Relaxed crystal structures

Pr2Co15Al2 (R-3m), relaxed in r2SCAN:
{"group": "R-3m", "cell": {"a": 8.404, "c": 12.39}, "sites": [["Pr", "6c", 0, 0, 0.3533], ["Co", "9d", 0.5, 0, 0.5], ["Co", "18f", 0.2806, 0, 0], ["Co", "18h", 0.1656, 0.8344, 0.1821], ["Al", "6c", 0, 0, 0.1039]]}
